Relaxed structures from a DFT study of the aqueous cleavage of the Si-N bond of Si(NH2)2(OH)-NHSiH3 (a cluster model of silicon nitride) by H3PO4; 3 further explicit waters

They can include metastable forms and fragments. Learned potentials proposed many of the starting structures.

The reactants' complex (18 H, 3 N, 8 O, 1 P and 2 Si atoms, singlet), relaxed in B3LYP-D4 in a continuum of water:
32
pbc="F F F"
N 3.008 -1.508 -0.108
Si 1.495 -0.776 -0.023
N 0.146 -1.88 -0.625
O 1.475 0.45 -1.084
N 1.07 -0.484 1.594
Si 2.1 -0.142 2.952
O -0.81 1.735 -1.369
P -2.054 0.913 -1.613
O -2.24 -0.161 -0.443
O -3.267 1.955 -1.433
O -2.162 0.169 -2.907
O -0.229 -1.692 -3.424
O -0.457 2.883 1.077
O -1.769 0.701 1.983
H 3.281 -2.272 0.505
H 3.581 -1.465 -0.947
H 0.146 -1.962 -1.67
H -0.791 -1.498 -0.399
H 0.628 0.964 -1.226
H 0.076 -0.315 1.782
H 3.005 1.008 2.696
H 2.95 -1.31 3.294
H 1.218 0.179 4.099
H -2.531 0.901 2.548
H 0.193 -2.825 -0.227
H -4.145 1.574 -1.604
H 0.504 -1.242 -3.871
H -0.92 -0.992 -3.298
H 0.486 2.804 1.285
H -0.546 2.527 0.157
H -2.122 0.193 0.497
H -1.321 1.569 1.801

The products' complex (18 H, 3 N, 8 O, 1 P and 2 Si atoms, singlet), relaxed in B3LYP-D4 in a continuum of water:
32
pbc="F F F"
N 1.059 -0.197 -2.978
Si 1.678 0.393 -1.199
N 2.322 0.917 0.541
O 2.043 1.896 -1.777
N -1.8 -2.17 1.748
Si -2.913 -2.052 3.091
O -1.507 2.026 -0.883
P -1.102 0.891 0.015
O -0.761 1.226 1.443
O -2.243 -0.214 -0.044
O 0.144 0.116 -0.631
O -0.234 2.477 -3.198
O 0.8 -0.672 2.566
O 2.773 -0.847 -1.129
H 1.811 -0.253 -3.674
H 0.368 0.465 -3.354
H 1.913 1.807 0.841
H 2.084 0.23 1.274
H 1.408 2.255 -2.439
H 0.606 -1.116 -2.952
H -2.815 -0.674 3.626
H -2.636 -3.012 4.193
H -4.278 -2.307 2.572
H -0.827 -1.948 1.994
H 3.338 1.042 0.552
H -0.482 3.321 -3.603
H -0.785 2.388 -2.374
H 2.836 -1.475 -1.862
H 0.187 0.046 2.257
H 0.923 -0.515 3.514
H -1.808 -3.062 1.248
H -2.102 -0.978 0.623

An intermediate (18 H, 3 N, 8 O, 1 P and 2 Si atoms, singlet), relaxed in B3LYP-D4 in a continuum of water:
32
pbc="F F F"
N 0.7 -2.372 0.438
Si -0.826 -1.268 -0.026
N -2.448 -0.211 -0.383
O -1.707 -2.681 -0.025
N -0.068 -0.607 -1.422
Si 1.401 -0.879 -2.304
O -1.165 1.868 2.128
P -0.046 0.726 2.195
O 0.16 0.387 3.634
O -0.719 -0.524 1.47
O 1.164 1.155 1.392
O -1.629 2.603 -0.405
O 3.043 -0.743 1.075
O 1.027 2.679 -0.811
H 1.572 -1.846 0.643
H 0.478 -2.886 1.296
H -3.136 -0.319 0.369
H -2.923 -0.473 -1.254
H -2.654 -2.644 -0.214
H 0.927 -3.085 -0.262
H 2.544 -0.067 -1.816
H 1.793 -2.307 -2.217
H 1.152 -0.52 -3.721
H -0.603 0.142 -1.864
H -2.249 0.802 -0.448
H 1.445 3.528 -0.604
H -2.106 3.426 -0.59
H 1.134 2.126 0.01
H 2.412 0.009 1.233
H 3.382 -0.973 1.953
H -0.684 2.752 -0.679
H -1.372 2.199 1.208

An intermediate (18 H, 3 N, 8 O, 1 P and 2 Si atoms, singlet), relaxed in B3LYP-D4 in a continuum of water:
32
pbc="F F F"
N -0.313 -1.842 -0.488
Si 1.106 -1.073 0.194
N 1.985 -2.854 0.339
O 2.338 -0.702 -0.875
N 1.314 -0.81 1.892
Si 0.887 0.604 2.789
O -0.187 3.001 -0.208
P 0.296 1.713 -0.954
O 0.304 0.551 0.064
O -0.867 1.413 -1.997
O 1.617 1.923 -1.613
O -3.296 0.887 -0.608
O -2.343 2.704 1.179
O -0.584 -0.924 -3.081
H -1.196 -1.39 -0.253
H -0.428 -2.849 -0.379
H 2.026 -3.328 -0.569
H 1.516 -3.495 0.986
H 2.319 0.211 -1.228
H 1.734 -1.551 2.45
H -0.572 0.887 2.816
H 1.575 1.836 2.329
H 1.312 0.35 4.193
H -2.806 2.031 0.616
H 2.955 -2.767 0.658
H -0.742 0.536 -2.506
H -2.539 1.042 -1.211
H -4.08 1.159 -1.109
H -1.031 2.901 0.363
H -2.119 2.238 2
H -0.418 -1.389 -2.206
H 0.239 -1.015 -3.585

An intermediate (18 H, 3 N, 8 O, 1 P and 2 Si atoms, singlet), relaxed in B3LYP-D4 in a continuum of water:
32
pbc="F F F"
N 1.81 0.035 -0.138
Si 0.368 1.07 -0.656
N 0.485 2.021 1.03
O 0.73 2.401 -1.55
N 0.208 0.074 -2.295
Si -1.354 0.334 -3.184
O -1.436 -1.713 0.836
P -1.915 -0.263 0.959
O -1.418 0.401 2.244
O -1.128 0.534 -0.257
O -3.378 -0.062 0.667
O 0.479 -0.393 3.935
O -0.191 -2.57 -1.381
O 1.118 -1.885 1.682
H 2.566 0.589 0.284
H 1.55 -0.704 0.596
H -0.05 1.475 1.741
H 0.005 2.926 0.973
H 0.894 3.251 -1.118
H 2.247 -0.486 -0.907
H -1.827 1.707 -2.935
H -1.051 0.138 -4.619
H -2.306 -0.682 -2.704
H 0.223 -0.946 -2.05
H 1.424 2.219 1.394
H 0.087 -0.904 4.659
H -0.286 -0.125 3.354
H 1.068 -1.444 2.561
H -0.694 -2.288 -0.567
H 0.599 -3.017 -1.042
H 1.009 0.239 -2.918
H 0.162 -1.932 1.408

An intermediate (18 H, 3 N, 8 O, 1 P and 2 Si atoms, singlet), relaxed in B3LYP-D4 in a continuum of water:
32
pbc="F F F"
N 1.135 1.589 2.055
Si 0.169 0.359 1.384
N 1.753 -0.681 0.932
O -0.517 -0.898 2.229
N -1.461 1.399 1.764
Si -3.04 0.533 1.662
O -1.131 0.734 -2.527
P -0.438 1.426 -1.384
O 1.06 1.812 -1.788
O -1.076 2.655 -0.806
O -0.254 0.329 -0.239
O 1.117 -2.408 -1.333
O 2.465 -0.323 -2.514
O -1.38 -1.923 -2.261
H 0.773 2.445 2.462
H 2.149 1.555 2.088
H 2.439 -0.108 0.429
H 2.242 -1.079 1.74
H 3.357 -0.301 -2.137
H -1.448 2.159 1.056
H -4.079 1.559 1.421
H -2.989 -0.414 0.536
H -3.277 -0.136 2.955
H -1.388 1.859 2.68
H 1.521 -1.455 0.285
H -1.547 -2.29 -3.141
H 0.191 -2.312 -1.685
H -0.06 -1.75 2.276
H 1.397 -3.307 -1.559
H 2.029 -1.111 -2.102
H 1.607 1.022 -2.082
H -1.318 -0.937 -2.395
